Relaxed crystal structures

Ti2NbPb (P42/mmc), relaxed in r2SCAN:
{"group": "P4_2/mmc", "cell": {"a": 5.35, "c": 5.275}, "sites": [["Nb", "2e", 0, 0, 0.25], ["Pb", "2c", 0, 0.5, 0], ["Ti", "4k", 0.2493, 0.5, 0.5]]}

Ti2MoPb (P42/mmc), relaxed in r2SCAN:
{"group": "P4_2/mmc", "cell": {"a": 5.243, "c": 5.212}, "sites": [["Mo", "2e", 0, 0, 0.25], ["Pb", "2c", 0, 0.5, 0], ["Ti", "4k", 0.2469, 0.5, 0.5]]}

KNa2Pb (Fm-3m), relaxed in r2SCAN:
{"group": "Fm-3m", "cell": {"a": 8.037}, "sites": [["Pb", "4a", 0, 0, 0], ["K", "4b", 0.5, 0.5, 0.5], ["Na", "8c", 0.25, 0.25, 0.25]]}

NaLi2Pb (Fm-3m), relaxed in r2SCAN:
{"group": "Fm-3m", "cell": {"a": 6.986}, "sites": [["Pb", "4a", 0, 0, 0], ["Na", "4b", 0.5, 0.5, 0.5], ["Li", "8c", 0.25, 0.25, 0.25]]}

Na2LiPb (P63/mmc), relaxed in r2SCAN:
{"group": "P6_3/mmc", "cell": {"a": 5.01, "c": 10.251}, "sites": [["Pb", "2c", "1/3", "2/3", 0.25], ["Li", "2b", 0, 0, 0.25], ["Na", "4f", "1/3", "2/3", 0.5818]]}

Ca2LaPb (P4/mmm), relaxed in r2SCAN:
{"group": "P4/mmm", "cell": {"a": 5.029, "c": 5.269}, "sites": [["Pb", "1a", 0, 0, 0], ["La", "1c", 0.5, 0.5, 0], ["Ca", "2e", 0, 0.5, 0.5]]}

Na2LiPb (P4/nmm), relaxed in r2SCAN:
{"group": "P4/nmm", "origin": 2, "cell": {"a": 5.057, "c": 7.81}, "sites": [["Li", "2a", 0.75, 0.25, 0], ["Na", "2b", 0.75, 0.25, 0.5], ["Pb", "2c", 0.25, 0.25, 0.2171], ["Na", "2c", 0.25, 0.25, 0.7847]]}
